Relaxed structures from a DFT study of the CsCl-type NiAl(110) / 7 atomic planes of N-terminated rock-salt TaN(111) / CsCl-type NiAl(110) junction

They can include metastable forms and reference structures, such as a clean host or a free molecule. Learned potentials proposed many of the starting structures, and made any amorphous part.

The stack (77 Al, 44 N, 77 Ni and 33 Ta atoms), relaxed in r2SCAN under constraints:
231
Lattice="8.1417 0 0 0.1958 11.368 0 0 0 40" pbc="T T F"
Ni 2.977 0.965 6.5
Ni 7.048 0.965 6.5
Al 0.966 2.386 6.5
Al 5.037 2.386 6.5
Ni 3.026 3.807 6.5
Ni 7.097 3.807 6.5
Al 1.015 5.228 6.5
Al 5.086 5.228 6.5
Ni 3.075 6.649 6.5
Ni 7.146 6.649 6.5
Al 1.064 8.07 6.5
Al 5.135 8.07 6.5
Ni 3.124 9.491 6.5
Ni 7.195 9.491 6.5
Al 1.113 10.912 6.5
Al 5.184 10.912 6.5
Ni 0.942 0.965 8.53
Ni 5.013 0.965 8.53
Al 3.002 2.386 8.53
Al 7.073 2.386 8.53
Ni 0.991 3.807 8.53
Ni 5.062 3.807 8.53
Al 3.051 5.228 8.53
Al 7.122 5.228 8.53
Ni 1.04 6.649 8.53
Ni 5.111 6.649 8.53
Al 3.1 8.07 8.53
Al 7.171 8.07 8.53
Ni 1.089 9.491 8.53
Ni 5.16 9.491 8.53
Al 3.149 10.912 8.53
Al 7.22 10.912 8.53
Ni 7.047 0.973 10.536
Ni 7.099 3.797 10.532
Al 1.008 5.223 10.543
Al 5.085 5.199 10.546
Ni 3.068 6.638 10.527
Al 1.059 8.076 10.533
Al 5.14 8.065 10.523
Ni 3.107 9.495 10.541
Ni 2.972 0.992 10.586
Al 0.974 2.403 10.57
Al 5.028 2.39 10.613
Ni 3.036 3.799 10.567
Ni 7.152 6.653 10.591
Ni 7.196 9.486 10.574
Al 1.118 10.924 10.567
Al 5.184 10.915 10.572
Al 7.051 2.382 12.537
Ni 5.093 6.599 12.495
Al 3.163 8.012 12.538
Ni 5.152 9.406 12.548
Ni 0.978 1.024 12.613
Ni 0.978 3.875 12.629
Al 7.064 5.23 12.57
Al 3.03 5.294 12.556
Ni 1.027 6.687 12.561
Ni 1.136 9.436 12.585
Al 3.181 10.901 12.566
Al 7.252 10.917 12.559
Ni 5.014 0.913 12.697
Al 3.014 2.431 12.662
Al 7.136 8.033 12.672
Ni 5.003 3.909 12.761
Ni 3.211 9.358 14.44
Ni 7.138 1.002 14.537
Ni 7.01 3.716 14.475
Al 0.764 5.351 14.492
Ni 5.423 7.953 14.502
Ni 7.478 9.547 14.508
Al 1.25 10.944 14.513
Ni 3.003 0.851 14.613
Al 4.98 2.34 14.599
Al 1.02 2.501 14.581
Ni 2.944 4.151 14.558
Al 1.206 8.03 14.57
Al 5.308 10.671 14.573
Al 5.208 5.413 14.902
N 2.542 8.18 15.964
N 5.745 6.914 16.117
N 3.684 5.042 16.165
N 0.581 6.062 16.23
N 4.276 2.014 16.322
N 6.407 4.18 16.26
N 8.059 9.205 16.305
N 2.128 11.331 16.252
N 1.347 2.917 16.416
N 5.12 10.468 16.431
N 7.189 0.946 16.466
Ta 6.129 8.756 16.872
Ta 7.601 2.785 17.135
Ta 1.926 4.783 17.13
Ta 3.887 7.018 17.188
Ta 3.34 9.724 17.183
Ta 0.382 10.883 17.341
Ta 2.62 1.605 17.524
Ta 7.036 5.799 17.526
Ta 1.027 7.759 17.462
Ta 5.391 0.721 17.588
Ta 4.827 3.706 17.595
N 7.227 7.779 18.379
N 3.588 0.077 18.595
N 0.201 4.282 18.63
N 5.124 5.617 18.6
N 2.404 6.267 18.598
N 4.685 8.555 18.636
N 1.644 9.698 18.611
N 0.779 1.321 18.694
N 6.204 2.342 18.74
N 2.961 3.462 18.662
N 6.92 10.612 18.725
Ta 2.778 8.181 19.64
Ta 4.271 1.937 19.846
Ta 6.461 4.158 19.776
Ta 0.57 6.148 19.826
Ta 8.067 9.034 19.847
Ta 5.102 10.404 19.845
Ta 5.898 7.136 19.918
Ta 2.02 0.063 19.991
Ta 7.285 0.95 20.082
Ta 1.378 2.978 20.09
Ta 3.639 5.064 20.086
N 3.385 9.859 21.03
N 0.499 10.778 21.011
N 1.755 4.882 21.14
N 4.021 6.952 21.067
N 1.293 7.719 21.138
N 6.246 8.975 21.092
N 7.703 2.866 21.193
N 4.848 3.571 21.172
N 7.183 5.594 21.224
N 5.361 0.621 21.254
N 2.742 1.532 21.335
Ta 0.774 1.207 22.297
Ta 5.339 5.47 22.264
Ta 7.558 7.492 22.253
Ta 1.639 9.515 22.265
Ta 2.965 3.386 22.446
Ta 6.993 10.587 22.372
Ta 6.166 2.294 22.506
Ta 4.622 8.392 22.496
Ta 2.536 6.27 22.597
Ta 0.259 4.353 22.69
Ta 3.802 0.381 22.912
N 5.171 10.169 23.347
N 2.841 8.228 23.389
N 0.628 6.185 23.523
N 5.868 7.147 23.495
N 8.153 9.207 23.54
N 2.147 11.157 23.496
N 7.172 0.889 23.555
N 4.338 2.183 23.566
N 6.498 4.059 23.563
N 3.789 4.946 23.645
N 1.277 2.853 23.656
Al 5.13 3.982 24.93
Al 1.118 10.055 25.08
Al 1.084 6.881 25.213
Al 5.179 10.21 25.23
Ni 2.778 0.07 25.276
Ni 7.145 0.268 25.327
Ni 4.792 1.49 25.256
Al 1.036 1.942 25.284
Ni 3.306 5.766 25.306
Al 5.325 7.145 25.27
Ni 3.184 8.461 25.265
Ni 7.337 8.702 25.287
Ni 1.005 0.196 27.118
Al 3.148 1.548 27.138
Al 7.294 4.372 27.134
Ni 5.244 5.63 27.099
Ni 1.183 8.548 27.085
Ni 5.291 8.648 27.096
Ni 5.162 0.164 27.249
Al 7.139 1.623 27.202
Ni 5.196 3.002 27.216
Al 3.129 4.313 27.184
Al 3.235 7.162 27.248
Al 7.285 7.151 27.183
Al 3.218 10.022 27.193
Al 7.339 10.072 27.222
Ni 1.189 5.714 27.272
Ni 1.097 2.979 27.368
Ni 3.097 0.093 29.203
Ni 7.18 0.109 29.229
Al 1.084 1.498 29.248
Al 5.152 1.532 29.246
Ni 3.137 2.927 29.209
Ni 7.214 2.96 29.239
Al 5.2 4.366 29.235
Ni 3.195 5.78 29.249
Ni 7.253 5.784 29.216
Al 1.179 7.21 29.217
Al 5.256 7.194 29.185
Ni 3.242 8.623 29.233
Ni 7.315 8.612 29.215
Al 1.228 10.04 29.183
Al 5.301 10.04 29.21
Al 1.133 4.379 29.299
Ni 1.056 0.099 31.254
Ni 5.127 0.099 31.254
Al 3.116 1.52 31.254
Al 7.187 1.52 31.254
Ni 1.105 2.941 31.254
Ni 5.176 2.941 31.254
Al 3.165 4.362 31.254
Al 7.236 4.362 31.254
Ni 1.154 5.783 31.254
Ni 5.225 5.783 31.254
Al 3.214 7.204 31.254
Al 7.285 7.204 31.254
Ni 1.203 8.625 31.254
Ni 5.274 8.625 31.254
Al 3.263 10.046 31.254
Al 7.334 10.046 31.254
Ni 3.092 0.099 33.285
Ni 7.163 0.099 33.285
Al 1.081 1.52 33.285
Al 5.152 1.52 33.285
Ni 3.141 2.941 33.285
Ni 7.212 2.941 33.285
Al 1.13 4.362 33.285
Al 5.201 4.362 33.285
Ni 3.19 5.783 33.285
Ni 7.261 5.783 33.285
Al 1.179 7.204 33.285
Al 5.25 7.204 33.285
Ni 3.239 8.625 33.285
Ni 7.31 8.625 33.285
Al 1.228 10.046 33.285
Al 5.299 10.046 33.285

The stack (75 Al, 44 N, 75 Ni and 33 Ta atoms), relaxed in r2SCAN under constraints:
227
Lattice="8.1417 0 0 0.1958 11.368 0 0 0 40" pbc="T T F"
Ni 2.977 0.965 6.5
Ni 7.048 0.965 6.5
Al 0.966 2.386 6.5
Al 5.037 2.386 6.5
Ni 3.026 3.807 6.5
Ni 7.097 3.807 6.5
Al 1.015 5.228 6.5
Al 5.086 5.228 6.5
Ni 3.075 6.649 6.5
Ni 7.146 6.649 6.5
Al 1.064 8.07 6.5
Al 5.135 8.07 6.5
Ni 3.124 9.491 6.5
Ni 7.195 9.491 6.5
Al 1.113 10.912 6.5
Al 5.184 10.912 6.5
Ni 0.942 0.965 8.53
Ni 5.013 0.965 8.53
Al 3.002 2.386 8.53
Al 7.073 2.386 8.53
Ni 0.991 3.807 8.53
Ni 5.062 3.807 8.53
Al 3.051 5.228 8.53
Al 7.122 5.228 8.53
Ni 1.04 6.649 8.53
Ni 5.111 6.649 8.53
Al 3.1 8.07 8.53
Al 7.171 8.07 8.53
Ni 1.089 9.491 8.53
Ni 5.16 9.491 8.53
Al 3.149 10.912 8.53
Al 7.22 10.912 8.53
Ni 7.091 3.809 10.533
Al 1.01 5.212 10.486
Al 5.085 5.224 10.549
Ni 3.071 6.631 10.546
Al 1.06 8.091 10.537
Al 5.132 8.06 10.54
Ni 2.971 0.975 10.567
Ni 7.045 0.966 10.553
Al 0.964 2.379 10.567
Al 5.028 2.395 10.6
Ni 3.031 3.805 10.568
Ni 7.147 6.665 10.574
Ni 3.106 9.482 10.554
Ni 7.189 9.497 10.585
Al 1.111 10.917 10.602
Al 5.181 10.918 10.577
Ni 1.044 6.612 12.42
Al 7.046 2.431 12.535
Ni 0.95 3.874 12.51
Ni 5.123 9.426 12.544
Al 2.998 2.437 12.598
Al 2.987 5.218 12.644
Al 7.155 5.277 12.596
Ni 5.088 6.592 12.563
Al 3.143 7.968 12.582
Al 7.134 8.04 12.649
Al 3.139 10.884 12.56
Al 7.26 10.936 12.595
Ni 4.992 0.946 12.689
Ni 0.953 1.041 12.7
Ni 5.036 3.964 12.691
Ni 1.131 9.389 12.671
Ni 2.944 0.886 14.492
Ni 7.093 1.139 14.52
Al 4.952 2.453 14.516
Ni 6.985 3.833 14.475
Al 1.104 7.651 14.503
Ni 5.487 8.087 14.538
Ni 3.147 9.324 14.456
Ni 7.49 9.519 14.513
Al 1.064 2.709 14.569
Al 5.297 10.759 14.56
Al 1.225 10.893 14.698
Al 5.148 5.579 14.824
N 6.52 4.674 16.135
N 0.885 6.761 16.147
N 1.538 3.451 16.232
N 3.807 5.568 16.222
N 5.971 7.469 16.238
N 3.11 8.752 16.248
N 2.146 0.414 16.251
N 4.438 2.489 16.3
N 0.206 9.83 16.271
N 7.475 1.412 16.382
N 5.319 10.821 16.442
Ta 6.502 9.256 16.914
Ta 1.894 5.257 17.09
Ta 7.779 3.372 17.198
Ta 4.139 7.33 17.239
Ta 5.702 1.233 17.259
Ta 7.321 6.238 17.357
Ta 3.51 10.41 17.443
Ta 0.514 0.091 17.5
Ta 2.748 2.132 17.525
Ta 4.96 4.166 17.538
Ta 1.371 8.422 17.506
N 7.55 8.079 18.477
N 4.932 8.983 18.522
N 0.884 1.905 18.621
N 3.127 4.03 18.575
N 0.447 4.762 18.623
N 5.436 6.068 18.617
N 2.611 6.8 18.588
N 4.052 0.679 18.684
N 6.255 2.686 18.701
N 7.089 11.137 18.724
N 1.846 10.237 18.777
Ta 6.707 4.589 19.679
Ta 0.787 6.648 19.71
Ta 3.029 8.715 19.726
Ta 8.263 9.59 19.781
Ta 2.221 0.626 19.941
Ta 4.376 2.481 19.884
Ta 5.353 10.608 19.936
Ta 1.6 3.48 19.977
Ta 3.83 5.507 20.012
Ta 6.003 7.691 19.962
Ta 7.533 1.491 20.112
N 7.932 3.435 21.128
N 5.143 4.056 21.123
N 7.319 6.188 21.121
N 4.063 7.313 21.088
N 1.353 8.285 21.095
N 3.614 10.442 21.081
N 0.639 11.316 21.149
N 5.648 1.063 21.188
N 1.962 5.373 21.183
N 6.677 9.531 21.176
N 2.997 1.885 21.445
Ta 5.455 5.929 22.192
Ta 4.879 8.917 22.226
Ta 3.221 3.818 22.314
Ta 7.652 8.009 22.293
Ta 1.972 10.064 22.268
Ta 1.017 1.872 22.367
Ta 6.384 2.753 22.446
Ta 0.246 4.807 22.701
Ta 2.671 6.845 22.711
Ta 7.165 11.051 22.683
Ta 3.995 0.868 23.023
N 3.07 8.712 23.337
N 5.347 10.59 23.408
N 2.135 0.343 23.451
N 1.526 3.585 23.457
N 0.762 6.682 23.486
N 6.003 7.615 23.469
N 0.242 9.649 23.47
N 7.402 1.407 23.588
N 4.549 2.718 23.611
N 6.614 4.561 23.584
N 3.892 5.447 23.556
Al 5.14 4.301 24.819
Al 5.327 7.564 25.201
Al 0.919 10.209 25.172
Ni 2.686 0.295 25.267
Ni 7.15 0.596 25.29
Ni 4.744 1.823 25.304
Ni 3.405 6.125 25.279
Al 1.183 7.163 25.261
Ni 3.118 8.806 25.264
Al 5.137 10.596 25.281
Al 3.067 1.829 27.092
Al 3.119 4.631 27.137
Al 7.272 4.679 27.107
Ni 5.259 6.002 27.068
Ni 1.128 8.824 27.111
Ni 5.213 8.934 27.11
Ni 0.956 0.427 27.156
Al 7.154 1.93 27.187
Ni 5.197 3.347 27.171
Al 3.197 7.455 27.244
Al 7.256 7.468 27.178
Al 3.174 10.329 27.204
Al 7.254 10.34 27.164
Ni 5.144 0.505 27.27
Ni 1.082 3.26 27.319
Ni 1.146 6.002 27.274
Ni 3.057 0.404 29.203
Ni 7.129 0.408 29.213
Al 1.042 1.805 29.21
Al 5.114 1.852 29.224
Ni 3.108 3.232 29.181
Ni 7.168 3.264 29.234
Al 5.156 4.677 29.199
Ni 3.142 6.069 29.241
Ni 7.204 6.071 29.208
Al 1.133 7.497 29.218
Al 5.212 7.493 29.18
Ni 3.2 8.92 29.215
Ni 7.268 8.914 29.181
Al 1.175 10.338 29.177
Al 5.258 10.344 29.198
Al 1.093 4.649 29.258
Ni 1.008 0.398 31.236
Ni 5.079 0.398 31.236
Al 3.068 1.819 31.236
Al 7.139 1.819 31.236
Ni 1.057 3.24 31.236
Ni 5.128 3.24 31.236
Al 3.117 4.661 31.236
Al 7.188 4.661 31.236
Ni 1.106 6.082 31.236
Ni 5.177 6.082 31.236
Al 3.166 7.503 31.236
Al 7.237 7.503 31.236
Ni 1.155 8.924 31.236
Ni 5.226 8.924 31.236
Al 3.215 10.345 31.236
Al 7.286 10.345 31.236
Ni 3.044 0.398 33.266
Ni 7.115 0.398 33.266
Al 1.033 1.819 33.266
Al 5.104 1.819 33.266
Ni 3.093 3.24 33.266
Ni 7.164 3.24 33.266
Al 1.082 4.661 33.266
Al 5.153 4.661 33.266
Ni 3.142 6.082 33.266
Ni 7.213 6.082 33.266
Al 1.131 7.503 33.266
Al 5.202 7.503 33.266
Ni 3.191 8.924 33.266
Ni 7.262 8.924 33.266
Al 1.18 10.345 33.266
Al 5.251 10.345 33.266

The stack (78 Al, 44 N, 78 Ni and 33 Ta atoms), relaxed in r2SCAN under constraints:
233
Lattice="8.1417 0 0 0.1958 11.368 0 0 0 40" pbc="T T F"
Ni 1.95 0.137 6.5
Ni 6.021 0.137 6.5
Al 4.01 1.558 6.5
Al 8.081 1.558 6.5
Ni 1.999 2.979 6.5
Ni 6.07 2.979 6.5
Al 4.059 4.4 6.5
Al 8.13 4.4 6.5
Ni 2.048 5.821 6.5
Ni 6.119 5.821 6.5
Al 4.108 7.242 6.5
Al 8.179 7.242 6.5
Ni 2.097 8.663 6.5
Ni 6.168 8.663 6.5
Al 4.157 10.084 6.5
Al 8.228 10.084 6.5
Ni 3.986 0.137 8.53
Ni 8.056 0.137 8.53
Al 1.975 1.558 8.53
Al 6.045 1.558 8.53
Ni 4.035 2.979 8.53
Ni 8.105 2.979 8.53
Al 2.024 4.4 8.53
Al 6.094 4.4 8.53
Ni 4.083 5.821 8.53
Ni 8.154 5.821 8.53
Al 2.073 7.242 8.53
Al 6.143 7.242 8.53
Ni 4.132 8.663 8.53
Ni 8.203 8.663 8.53
Al 2.122 10.084 8.53
Al 6.192 10.084 8.53
Ni 6.063 2.971 10.527
Ni 2.056 5.822 10.531
Al 4.105 7.22 10.537
Ni 2.084 8.684 10.531
Al 4.156 10.067 10.519
Ni 1.933 0.132 10.57
Ni 6.025 0.115 10.577
Al 4.008 1.551 10.558
Al 8.083 1.561 10.571
Ni 1.999 2.987 10.574
Al 4.053 4.397 10.59
Al 8.132 4.412 10.57
Ni 6.126 5.824 10.553
Al 8.168 7.257 10.567
Ni 6.17 8.668 10.593
Al 8.222 10.09 10.561
Ni 4.04 0.052 12.511
Al 6.075 4.361 12.519
Al 2.038 7.292 12.502
Ni 4.07 8.601 12.486
Ni 8.083 0.098 12.636
Al 1.998 1.528 12.589
Al 6.067 1.551 12.553
Ni 8.159 3.004 12.622
Al 2.02 4.465 12.582
Ni 8.107 5.895 12.638
Al 6.079 7.259 12.598
Ni 8.218 8.763 12.649
Al 2.205 10.135 12.628
Ni 4.018 2.904 12.666
Ni 4.041 5.878 12.687
Al 6.158 10.016 12.686
Ni 6.188 0.163 14.509
Al 4.005 1.231 14.526
Al 8.163 1.615 14.523
Ni 6.059 2.962 14.537
Ni 2.036 3.054 14.512
Ni 5.997 5.672 14.45
Ni 1.967 6.102 14.489
Al 7.942 7.386 14.536
Ni 2.061 8.695 14.465
Ni 4.405 9.847 14.5
Al 3.996 4.351 14.578
Al 8.139 4.493 14.555
Al 0.231 10.225 14.729
Al 4.151 7.309 14.891
N 3.097 3.755 16.207
N 5.189 5.995 16.219
N 2.471 6.81 16.242
N 4.578 8.777 16.177
N 1.548 9.936 16.155
N 3.634 0.752 16.301
N 0.757 1.608 16.263
N 7.558 7.8 16.316
N 7.028 10.921 16.283
N 6.042 2.642 16.422
N 0.194 4.726 16.428
Ta 5.155 10.594 16.815
Ta 6.416 4.525 16.961
Ta 1.394 3.269 17.281
Ta 0.71 6.571 17.344
Ta 2.689 8.646 17.288
Ta 1.991 0.279 17.393
Ta 7.155 1.342 17.53
Ta 4.195 2.409 17.529
Ta 3.631 5.434 17.544
Ta 5.844 7.542 17.571
Ta 8.087 9.461 17.552
N 6.099 9.445 18.445
N 5.404 0.823 18.622
N 7.797 3.138 18.63
N 5.083 4.044 18.583
N 7.109 6.001 18.6
N 3.465 10.198 18.584
N 2.307 1.991 18.667
N 1.845 5.147 18.708
N 3.95 7.282 18.664
N 0.403 11.363 18.725
N 1.24 8.027 18.766
Ta 3.617 0.665 19.733
Ta 3.171 3.709 19.737
Ta 5.282 5.768 19.794
Ta 7.474 7.878 19.805
Ta 1.573 9.895 19.78
Ta 6.077 2.602 19.914
Ta 6.794 10.759 19.936
Ta 0.637 1.733 20.037
Ta 0.152 4.706 20.011
Ta 4.648 8.861 19.992
Ta 2.454 6.786 20.171
N 1.917 0.185 21.096
N 7.098 1.09 21.143
N 4.251 2.381 21.118
N 1.489 3.447 21.096
N 0.553 6.607 21.105
N 6.435 4.428 21.153
N 3.702 5.227 21.205
N 5.931 7.298 21.174
N 8.146 9.492 21.22
N 4.888 10.662 21.152
N 2.799 8.68 21.286
Ta 6.261 9.208 22.222
Ta 2.426 1.93 22.25
Ta 7.735 2.917 22.269
Ta 4.125 7.106 22.345
Ta 5.425 0.885 22.376
Ta 1.807 5.175 22.377
Ta 7.228 6.044 22.546
Ta 0.44 11.366 22.488
Ta 4.685 4.06 22.706
Ta 1.131 8.015 22.674
Ta 3.474 10.107 22.786
N 5.955 2.622 23.35
N 3.639 0.661 23.38
N 0.102 4.586 23.487
N 5.353 5.772 23.502
N 6.76 10.912 23.457
N 0.807 1.652 23.604
N 2.94 3.631 23.574
N 7.42 7.862 23.616
N 4.728 8.763 23.645
N 1.574 9.982 23.553
N 2.449 6.723 23.748
Al 1.881 2.577 25.055
Al 6.063 8.218 25.061
Al 5.964 2.531 25.221
Ni 3.863 0.921 25.287
Ni 8.111 1.159 25.341
Ni 8.055 4.16 25.331
Al 5.815 5.41 25.287
Al 2.078 5.614 25.318
Ni 7.939 6.768 25.254
Ni 2.062 8.043 25.269
Al 1.954 10.709 25.29
Al 6.264 11.032 25.262
Ni 3.87 3.853 25.352
Ni 4.166 9.673 25.353
Ni 1.893 1.068 27.129
Ni 1.937 3.958 27.149
Al 8.187 8.243 27.125
Ni 6.013 1.089 27.153
Al 8.031 2.567 27.244
Ni 5.981 3.947 27.169
Ni 6.063 6.84 27.168
Al 4.012 8.123 27.165
Ni 6.119 9.553 27.157
Al 8.191 11.015 27.241
Al 3.941 2.449 27.251
Al 3.984 5.357 27.279
Al 8.058 5.409 27.299
Ni 2.081 9.54 27.307
Al 4.114 11.021 27.301
Ni 1.97 6.785 27.392
Al 1.914 2.503 29.231
Al 5.989 2.507 29.239
Al 6.035 5.354 29.25
Ni 8.131 9.605 29.226
Al 6.14 11.034 29.241
Ni 3.918 1.085 29.293
Ni 8.001 1.096 29.255
Ni 3.978 3.912 29.267
Ni 8.055 3.932 29.283
Al 1.964 5.33 29.286
Ni 4.035 6.779 29.255
Ni 8.088 6.798 29.266
Al 2.014 8.2 29.327
Al 6.085 8.197 29.25
Ni 4.08 9.597 29.26
Al 2.06 11.04 29.255
Ni 1.891 1.087 31.29
Ni 5.962 1.087 31.29
Al 3.951 2.508 31.29
Al 8.022 2.508 31.29
Ni 1.94 3.929 31.29
Ni 6.011 3.929 31.29
Al 4 5.35 31.29
Al 8.071 5.35 31.29
Ni 1.989 6.771 31.29
Ni 6.06 6.771 31.29
Al 4.049 8.192 31.29
Al 8.12 8.192 31.29
Ni 2.038 9.613 31.29
Ni 6.109 9.613 31.29
Al 4.098 11.034 31.29
Al 8.169 11.034 31.29
Ni 3.927 1.087 33.32
Ni 7.997 1.087 33.32
Al 1.916 2.508 33.32
Al 5.986 2.508 33.32
Ni 3.976 3.929 33.32
Ni 8.046 3.929 33.32
Al 1.965 5.35 33.32
Al 6.035 5.35 33.32
Ni 4.024 6.771 33.32
Ni 8.095 6.771 33.32
Al 2.014 8.192 33.32
Al 6.084 8.192 33.32
Ni 4.073 9.613 33.32
Ni 8.144 9.613 33.32
Al 2.062 11.034 33.32
Al 6.133 11.034 33.32

One of the parted halves (38 Al, 44 N, 38 Ni and 33 Ta atoms), relaxed in r2SCAN with the first 32 atoms held:
153
Lattice="8.1417 0 0 0.1958 11.368 0 0 0 40" pbc="T T F"
Ni 2.977 0.965 6.5
Ni 7.048 0.965 6.5
Al 0.966 2.386 6.5
Al 5.037 2.386 6.5
Ni 3.026 3.807 6.5
Ni 7.097 3.807 6.5
Al 1.015 5.228 6.5
Al 5.086 5.228 6.5
Ni 3.075 6.649 6.5
Ni 7.146 6.649 6.5
Al 1.064 8.07 6.5
Al 5.135 8.07 6.5
Ni 3.124 9.491 6.5
Ni 7.195 9.491 6.5
Al 1.113 10.912 6.5
Al 5.184 10.912 6.5
Ni 0.942 0.965 8.53
Ni 5.013 0.965 8.53
Al 3.002 2.386 8.53
Al 7.073 2.386 8.53
Ni 0.991 3.807 8.53
Ni 5.062 3.807 8.53
Al 3.051 5.228 8.53
Al 7.122 5.228 8.53
Ni 1.04 6.649 8.53
Ni 5.111 6.649 8.53
Al 3.1 8.07 8.53
Al 7.171 8.07 8.53
Ni 1.089 9.491 8.53
Ni 5.16 9.491 8.53
Al 3.149 10.912 8.53
Al 7.22 10.912 8.53
Ni 7.046 0.969 10.548
Ni 7.091 3.811 10.531
Al 1.009 5.214 10.485
Al 1.059 8.09 10.537
Al 5.129 8.055 10.544
Ni 2.967 0.976 10.572
Al 0.964 2.38 10.565
Al 5.026 2.394 10.597
Ni 3.031 3.808 10.571
Al 5.084 5.225 10.552
Ni 3.07 6.631 10.553
Ni 7.145 6.663 10.574
Ni 3.103 9.478 10.561
Ni 7.187 9.495 10.579
Al 1.11 10.915 10.597
Al 5.177 10.921 10.573
Ni 1.041 6.61 12.422
Al 7.047 2.429 12.532
Ni 0.949 3.879 12.502
Ni 5.108 9.436 12.526
Al 2.989 2.439 12.604
Al 7.147 5.275 12.599
Ni 5.084 6.576 12.588
Al 3.141 7.964 12.6
Al 7.128 8.047 12.641
Al 3.134 10.883 12.569
Al 7.249 10.939 12.58
Ni 0.955 1.033 12.686
Ni 4.984 0.956 12.688
Ni 5.03 3.935 12.668
Al 2.991 5.216 12.655
Ni 1.128 9.395 12.659
Ni 2.932 0.894 14.498
Ni 7.103 1.125 14.509
Al 4.945 2.444 14.529
Ni 6.947 3.827 14.47
Al 1.067 7.633 14.506
Ni 5.491 8.156 14.511
Ni 3.109 9.317 14.48
Ni 7.516 9.541 14.497
Al 1.022 2.693 14.551
Al 5.277 10.767 14.556
Al 1.23 10.907 14.713
Al 5.199 5.702 14.91
N 6.525 4.677 16.121
N 1.494 3.439 16.213
N 3.776 5.563 16.232
N 0.841 6.71 16.152
N 5.898 7.403 16.197
N 2.13 0.406 16.278
N 4.421 2.44 16.318
N 3.059 8.734 16.27
N 0.197 9.814 16.285
N 7.432 1.366 16.391
N 5.302 10.824 16.444
Ta 6.473 9.23 16.8
Ta 1.917 5.225 17.011
Ta 5.687 1.214 17.34
Ta 7.708 3.307 17.255
Ta 4.12 7.359 17.34
Ta 7.234 6.232 17.398
Ta 0.502 0.057 17.529
Ta 2.699 2.106 17.495
Ta 4.997 4.14 17.5
Ta 1.343 8.36 17.522
Ta 3.524 10.355 17.491
N 7.54 8.12 18.416
N 3.096 3.943 18.483
N 4.925 9.033 18.458
N 0.863 1.927 18.583
N 0.435 4.793 18.562
N 2.534 6.789 18.597
N 4.003 0.679 18.731
N 5.395 6.059 18.656
N 6.22 2.655 18.78
N 1.789 10.137 18.796
N 7.082 11.137 18.78
Ta 6.676 4.589 19.666
Ta 0.708 6.667 19.693
Ta 3.066 8.671 19.73
Ta 4.323 2.525 19.874
Ta 3.718 5.396 19.857
Ta 5.988 7.805 19.871
Ta 8.183 9.561 19.886
Ta 2.159 0.544 19.951
Ta 1.558 3.491 19.951
Ta 5.369 10.537 19.963
Ta 7.612 1.419 20.1
N 7.854 3.342 21.135
N 5.033 4.263 21.131
N 1.919 5.349 21.085
N 7.131 6.325 21.07
N 4.213 7.241 21.072
N 1.322 8.251 21.101
N 5.738 1.043 21.241
N 3.532 10.359 21.162
N 6.698 9.359 21.307
N 0.667 11.226 21.261
N 3.089 1.729 21.402
Ta 1.111 1.789 22.335
Ta 4.889 9.009 22.326
Ta 3.285 3.653 22.38
Ta 6.413 2.673 22.604
Ta 0.449 4.723 22.595
Ta 5.586 5.804 22.624
Ta 2.638 6.882 22.597
Ta 7.792 7.921 22.586
Ta 2 10.066 22.625
Ta 7.207 11.006 22.762
Ta 4.057 0.759 22.894
N 3.784 5.523 23.341
N 6.763 4.522 23.437
N 0.832 6.572 23.386
N 6.023 7.552 23.37
N 3.093 8.598 23.378
N 2.268 0.32 23.543
N 7.464 1.372 23.545
N 4.59 2.514 23.492
N 1.613 3.544 23.491
N 0.219 9.59 23.508
N 5.423 10.603 23.481

One of the parted halves (40 Al and 40 Ni atoms), relaxed in r2SCAN with the first 32 atoms held:
80
Lattice="8.1417 0 0 0.1958 11.368 0 0 0 40" pbc="T T F"
Ni 1.135 0.646 31.24
Ni 5.206 0.646 31.24
Al 3.195 2.067 31.24
Al 7.266 2.067 31.24
Ni 1.184 3.488 31.24
Ni 5.255 3.488 31.24
Al 3.244 4.909 31.24
Al 7.315 4.909 31.24
Ni 1.233 6.33 31.24
Ni 5.304 6.33 31.24
Al 3.293 7.751 31.24
Al 7.364 7.751 31.24
Ni 1.282 9.172 31.24
Ni 5.353 9.172 31.24
Al 3.342 10.593 31.24
Al 7.413 10.593 31.24
Ni 3.171 0.646 33.27
Ni 7.241 0.646 33.27
Al 1.16 2.067 33.27
Al 5.231 2.067 33.27
Ni 3.22 3.488 33.27
Ni 7.29 3.488 33.27
Al 1.209 4.909 33.27
Al 5.279 4.909 33.27
Ni 3.268 6.33 33.27
Ni 7.339 6.33 33.27
Al 1.258 7.751 33.27
Al 5.328 7.751 33.27
Ni 3.317 9.172 33.27
Ni 7.388 9.172 33.27
Al 1.307 10.593 33.27
Al 5.377 10.593 33.27
Al 1.16 2.067 25.084
Al 5.231 2.067 25.084
Al 1.209 4.909 25.083
Al 5.28 4.909 25.084
Al 1.258 7.751 25.084
Al 5.329 7.751 25.084
Al 1.307 10.593 25.083
Al 5.378 10.593 25.083
Ni 3.17 0.647 25.259
Ni 7.242 0.646 25.259
Ni 3.22 3.489 25.258
Ni 7.291 3.488 25.259
Ni 3.269 6.33 25.259
Ni 7.339 6.33 25.259
Ni 3.318 9.172 25.259
Ni 7.389 9.173 25.259
Ni 1.136 0.646 27.206
Ni 5.206 0.646 27.206
Al 3.196 2.067 27.179
Al 7.266 2.067 27.179
Ni 1.185 3.489 27.206
Ni 5.255 3.488 27.206
Al 3.245 4.909 27.179
Al 7.316 4.909 27.179
Ni 1.234 6.33 27.206
Ni 5.305 6.33 27.206
Al 3.293 7.751 27.179
Al 7.365 7.751 27.179
Ni 1.282 9.172 27.206
Ni 5.354 9.172 27.206
Al 3.342 10.593 27.179
Al 7.413 10.593 27.179
Ni 3.171 0.646 29.209
Ni 7.242 0.646 29.209
Al 1.16 2.067 29.218
Al 5.231 2.067 29.218
Ni 3.22 3.488 29.209
Ni 7.291 3.489 29.209
Al 1.209 4.909 29.218
Al 5.28 4.909 29.218
Ni 3.269 6.33 29.209
Ni 7.34 6.33 29.209
Al 1.258 7.751 29.218
Al 5.329 7.751 29.218
Ni 3.318 9.173 29.209
Ni 7.389 9.172 29.209
Al 1.307 10.593 29.218
Al 5.378 10.593 29.218
